Relaxed crystal structures

Nb2MnFe3 (P63/mmc), relaxed in r2SCAN:
{"group": "P6_3/mmc", "cell": {"a": 4.862, "c": 8.062}, "sites": [["Nb", "4f", "1/3", "2/3", 0.0602], ["Mn", "2a", 0, 0, 0], ["Fe", "6h", 0.8302, 0.6604, 0.25]]}

Fe7Al (P4/mmm), relaxed in r2SCAN:
{"group": "P4/mmm", "cell": {"a": 3.517, "c": 7.84}, "sites": [["Al", "1a", 0, 0, 0], ["Fe", "1b", 0, 0, 0.5], ["Fe", "1c", 0.5, 0.5, 0], ["Fe", "1d", 0.5, 0.5, 0.5], ["Fe", "4i", 0, 0.5, 0.2475]]}

Mn2Fe3Al4 (C2/m), relaxed in r2SCAN:
{"group": "C2/m", "cell": {"a": 7.475, "b": 12.103, "c": 5.155, "beta": 95.79}, "sites": [["Mn", "2a", 0, 0, 0], ["Mn", "2c", 0, 0, 0.5], ["Mn", "4g", 0, 0.3212, 0], ["Fe", "4i", 0.3343, 0, 0.6588], ["Fe", "8j", 0.1594, 0.1645, 0.2987], ["Al", "4h", 0, 0.335, 0.5], ["Al", "4i", 0.3423, 0, 0.1644], ["Al", "8j", 0.1735, 0.1623, 0.7951]]}
